Relaxed surfaces of TiNiSi (Pnma)

Miller indices refer to the conventional cell with roughly a = 6.1 Å, b = 3.6 Å, c = 7.0 Å. A slab's termination, or an adsorbate's site, needn't be the most stable one. Unless it was free, the lattice is the bulk crystal's, which may come from another functional.

A (101) slab (8 Ni, 8 Si and 8 Ti atoms), relaxed in r2SCAN:
24
Lattice="3.6412 0 0 0 9.2789 0 0 0 22.5658" pbc="T T F"
Si 0.91 0.196 7.309
Ti 2.731 2.09 7.576
Ti 0.91 6.859 7.762
Ni 2.731 5.034 8.21
Si 0.91 3.756 8.281
Ni 2.731 8.938 8.587
Ni 0.91 1.5 9.314
Si 2.731 6.815 9.552
Ni 0.91 5.475 9.992
Ti 2.731 3.501 10.34
Ti 0.91 8.32 10.507
Si 2.731 0.938 10.569
Si 0.91 4.294 11.997
Ti 2.731 6.191 12.059
Ti 0.91 1.731 12.226
Ni 2.731 9.036 12.574
Si 0.91 7.696 13.013
Ni 2.731 3.732 13.251
Ni 0.91 5.572 13.979
Si 2.731 1.475 14.285
Ni 0.91 0.198 14.355
Ti 2.731 7.651 14.804
Ti 0.91 3.142 14.99
Si 2.731 5.036 15.257

A (101) slab with H added as an adsorbate (1 H, 16 Ni, 16 Si and 16 Ti atoms), relaxed in r2SCAN with the first 24 atoms held:
49
Lattice="7.2824 0 0 0 9.2789 0 0 0 22.5658" pbc="T T F"
Si 0.91 0.196 6.059
Si 4.551 0.196 6.059
Ti 2.731 2.09 6.326
Ti 6.372 2.09 6.326
Ti 0.91 6.859 6.512
Ti 4.551 6.859 6.512
Si 0.91 3.756 7.031
Si 4.551 3.756 7.031
Ni 2.731 5.034 6.96
Ni 6.372 5.034 6.96
Ni 2.731 8.938 7.337
Ni 6.372 8.938 7.337
Ni 0.91 1.5 8.064
Ni 4.551 1.5 8.064
Si 2.731 6.815 8.302
Si 6.372 6.815 8.302
Ni 0.91 5.475 8.742
Ni 4.551 5.475 8.742
Ti 2.731 3.501 9.09
Ti 6.372 3.501 9.09
Si 2.731 0.938 9.319
Si 6.372 0.938 9.319
Ti 0.91 8.32 9.257
Ti 4.551 8.32 9.257
Si 0.91 4.292 10.738
Si 4.551 4.298 10.747
Ti 2.743 6.192 10.807
Ti 6.36 6.192 10.807
Ti 0.91 1.723 11.004
Ti 4.551 1.741 10.968
Ni 2.726 9.042 11.35
Ni 6.377 9.042 11.35
Si 0.91 7.688 11.71
Si 4.551 7.699 11.803
Ni 2.727 3.739 11.993
Ni 6.376 3.739 11.993
Ni 0.91 5.568 12.708
Ni 4.551 5.571 12.73
Si 2.739 1.509 13.025
Si 6.364 1.509 13.025
Ni 4.551 0.216 13.112
Ni 0.91 0.182 13.156
Ti 2.683 7.638 13.568
Ti 6.42 7.638 13.568
Ti 4.551 3.158 13.748
Ti 0.91 3.163 13.764
Si 2.728 5.047 14.006
Si 6.375 5.047 14.006
H 0.91 8.462 14.42

A (210) slab (16 Ni, 16 Si and 16 Ti atoms), relaxed in r2SCAN:
48
Lattice="6.9673 0 0 0 9.5177 0 0 0 23.0621" pbc="T T F"
Si 6.103 2.311 7.312
Si 4.348 7.07 7.312
Ti 4.797 4.581 7.641
Ti 5.654 9.34 7.641
Ni 3.957 1.826 8.044
Ni 6.494 6.585 8.044
Ni 0.381 4.046 8.197
Ni 3.102 8.804 8.197
Ti 1.278 1.382 8.5
Si 2.617 3.603 8.509
Ti 2.206 6.141 8.5
Si 0.867 8.362 8.509
Si 4.313 0.366 9.755
Si 6.138 5.125 9.755
Ti 5.675 2.594 9.902
Ti 4.776 7.353 9.902
Ni 3.899 4.588 10.249
Ni 6.552 9.347 10.249
Ni 3.029 2.128 10.447
Ni 0.455 6.886 10.447
Ti 1.304 4.129 10.808
Ti 2.18 8.888 10.808
Si 0.812 1.604 11.017
Si 2.672 6.363 11.017
Si 4.296 3.155 12.045
Si 6.155 7.914 12.045
Ti 4.788 0.629 12.254
Ti 5.663 5.388 12.254
Ni 6.513 2.631 12.615
Ni 3.938 7.39 12.615
Ni 0.415 0.171 12.813
Ni 3.068 4.929 12.813
Ti 2.191 2.165 13.16
Ti 1.292 6.924 13.16
Si 0.829 4.393 13.307
Si 2.655 9.152 13.307
Si 6.101 1.156 14.553
Ti 4.761 3.377 14.562
Si 4.35 5.915 14.553
Ti 5.69 8.136 14.562
Ni 3.865 0.713 14.865
Ni 6.586 5.472 14.865
Ni 0.473 2.933 15.018
Ni 3.011 7.692 15.018
Ti 1.313 0.178 15.421
Ti 2.17 4.937 15.421
Si 2.62 2.448 15.75
Si 0.864 7.207 15.75

A (210) slab with H added as an adsorbate (1 H, 16 Ni, 16 Si and 16 Ti atoms), relaxed in r2SCAN with the first 24 atoms held:
49
Lattice="6.9673 0 0 0 9.5177 0 0 0 23.0621" pbc="T T F"
Si 6.103 2.311 6.062
Si 4.348 7.07 6.062
Ti 4.797 4.581 6.391
Ti 5.654 9.34 6.391
Ni 3.957 1.826 6.794
Ni 6.494 6.585 6.794
Ni 0.381 4.046 6.947
Ni 3.102 8.804 6.947
Ti 1.278 1.382 7.25
Si 2.617 3.603 7.259
Ti 2.206 6.141 7.25
Si 0.867 8.362 7.259
Si 4.313 0.366 8.505
Si 6.138 5.125 8.505
Ti 5.675 2.594 8.652
Ti 4.776 7.353 8.652
Ni 3.899 4.588 8.999
Ni 6.552 9.347 8.999
Ni 3.029 2.128 9.197
Ni 0.455 6.886 9.197
Ti 1.304 4.129 9.558
Ti 2.18 8.888 9.558
Si 0.812 1.604 9.767
Si 2.672 6.363 9.767
Si 4.296 3.154 10.804
Si 6.151 7.913 10.791
Ti 4.783 0.631 11.003
Ti 5.672 5.388 11.004
Ni 6.519 2.642 11.37
Ni 3.938 7.389 11.365
Ni 0.409 0.166 11.545
Ni 3.075 4.93 11.562
Ti 2.181 2.159 11.914
Ti 1.276 6.911 11.914
Si 0.842 4.394 12.061
Si 2.647 9.147 12.052
Si 6.115 1.164 13.284
Ti 4.763 3.391 13.342
Si 4.36 5.927 13.295
Ti 5.691 8.14 13.298
Ni 3.868 0.731 13.598
Ni 6.591 5.437 13.69
Ni 0.447 2.965 13.822
Ni 3.007 7.696 13.763
Ti 1.323 0.179 14.169
Ti 2.186 4.953 14.171
Si 2.615 2.459 14.491
H 6.325 4.015 14.535
Si 0.863 7.22 14.498

A (112) slab (16 Ni, 16 Si and 16 Ti atoms), relaxed in r2SCAN:
48
Lattice="7.1283 0 0 -3.4084 9.3669 0 0 0 22.9403" pbc="T T F"
Si 2.116 4.711 7.432
Si -0.691 7.107 7.359
Ni 0.674 8.911 7.607
Ti 4.067 6.346 7.757
Ti 5.972 1.662 7.92
Ni 1.494 2.659 8.065
Ni 4.09 3.713 8.084
Ti -0.431 4.666 8.263
Si 3.458 1.57 8.355
Si 2.787 8.506 8.364
Ti -1.913 9.196 8.353
Ni 1.349 6.634 8.477
Ni -1.045 6.896 9.671
Si 0.142 2.684 9.823
Si 4.682 5.092 9.827
Ti 0.744 8.941 10.024
Ti 2.205 4.301 10.056
Ni 6.856 0.479 10.273
Ni 2.155 1.579 10.316
Ti 4.796 2.527 10.487
Ti 3.343 7.185 10.568
Si 0.92 6.427 10.765
Ni -0.482 4.623 10.942
Si -1.701 8.775 10.897
Si 5.421 0.592 12.043
Ni 4.202 4.744 11.998
Si 2.799 2.94 12.175
Ti 0.377 2.182 12.372
Ti -1.076 6.84 12.453
Ni 1.565 7.788 12.625
Ni -3.136 8.888 12.668
Ti 2.976 0.426 12.916
Ti 1.515 5.066 12.884
Si -0.962 4.275 13.114
Si 3.578 6.683 13.117
Ni 4.765 2.471 13.269
Ni 2.371 2.733 14.463
Ti 5.633 0.171 14.588
Si 0.933 0.861 14.577
Si 0.262 7.797 14.585
Ti 4.15 4.701 14.677
Ni -0.37 5.654 14.856
Ni 2.225 6.708 14.875
Ti -2.252 7.705 15.02
Ti -0.347 3.021 15.183
Ni 3.046 0.456 15.333
Si 1.604 4.656 15.508
Si 4.411 2.26 15.581

A (112) slab with H added as an adsorbate (1 H, 16 Ni, 16 Si and 16 Ti atoms), relaxed in r2SCAN with the first 24 atoms held:
49
Lattice="7.1283 0 0 -3.4084 9.3669 0 0 0 22.9403" pbc="T T F"
Si -0.691 7.107 6.109
Si 2.116 4.711 6.182
Ni 0.674 8.911 6.357
Ti 4.067 6.346 6.507
Ti 5.972 1.662 6.67
Ni 1.494 2.659 6.815
Ni 4.09 3.713 6.834
Ti -0.431 4.666 7.013
Si 3.458 1.57 7.105
Si 2.787 8.506 7.114
Ti -1.913 9.196 7.103
Ni 1.349 6.634 7.227
Ni -1.045 6.896 8.421
Si 0.142 2.684 8.573
Si 4.682 5.092 8.577
Ti 2.205 4.301 8.806
Ti 0.744 8.941 8.774
Ni 6.856 0.479 9.023
Ni 2.155 1.579 9.066
Ti 4.796 2.527 9.237
Ti 3.343 7.185 9.318
Si 0.92 6.427 9.515
Si -1.701 8.775 9.647
Ni -0.482 4.623 9.692
Si 5.424 0.597 10.792
Ni 4.2 4.749 10.754
Si 2.798 2.948 10.924
Ti 0.373 2.186 11.128
Ti -1.077 6.838 11.186
Ni 1.575 7.792 11.36
Ni -3.131 8.885 11.421
Ti 1.503 5.079 11.649
Ti 2.983 0.431 11.656
Si -0.959 4.282 11.871
Si 3.579 6.686 11.878
Ni 4.766 2.478 12.016
Ni 2.378 2.721 13.209
Ti 5.645 0.168 13.336
Si 0.94 0.855 13.327
Si 0.27 7.797 13.29
Ti 4.183 4.73 13.466
Ni 2.21 6.709 13.626
Ni -0.35 5.63 13.655
Ti -2.224 7.697 13.772
Ti -0.338 2.998 13.931
Ni 3.055 0.446 14.074
Si 1.658 4.641 14.237
Si 4.419 2.259 14.321
H -1.754 5.918 14.519

A (112) slab with H added as an adsorbate (1 H, 16 Ni, 16 Si and 16 Ti atoms), relaxed in r2SCAN with the first 24 atoms held:
49
Lattice="7.1283 0 0 -3.4084 9.3669 0 0 0 22.9403" pbc="T T F"
Si -0.691 7.107 6.109
Si 2.116 4.711 6.182
Ni 0.674 8.911 6.357
Ti 4.067 6.346 6.507
Ti 5.972 1.662 6.67
Ni 1.494 2.659 6.815
Ni 4.09 3.713 6.834
Ti -0.431 4.666 7.013
Si 3.458 1.57 7.105
Si 2.787 8.506 7.114
Ti -1.913 9.196 7.103
Ni 1.349 6.634 7.227
Ni -1.045 6.896 8.421
Si 0.142 2.684 8.573
Si 4.682 5.092 8.577
Ti 2.205 4.301 8.806
Ti 0.744 8.941 8.774
Ni 6.856 0.479 9.023
Ni 2.155 1.579 9.066
Ti 4.796 2.527 9.237
Ti 3.343 7.185 9.318
Si 0.92 6.427 9.515
Si -1.701 8.775 9.647
Ni -0.482 4.623 9.692
Si 5.421 0.593 10.793
Ni 4.206 4.736 10.75
Si 2.799 2.935 10.917
Ti 0.373 2.187 11.125
Ti -1.079 6.836 11.197
Ni 1.576 7.791 11.396
Ni -3.133 8.893 11.423
Ti 1.524 5.07 11.627
Ti 2.978 0.418 11.667
Si 3.575 6.681 11.829
Si -0.965 4.279 11.878
Ni 4.759 2.473 12.018
Ni 2.37 2.719 13.198
Ti 5.617 0.211 13.336
Si 0.93 0.861 13.33
Si 0.285 7.789 13.342
Ti 4.166 4.788 13.477
Ni -0.356 5.653 13.61
Ni 2.259 6.677 13.677
Ti -2.237 7.706 13.744
Ti -0.387 2.987 13.947
Ni 3.05 0.452 14.083
Si 1.543 4.581 14.192
Si 4.377 2.291 14.334
H 3.656 6.442 14.627
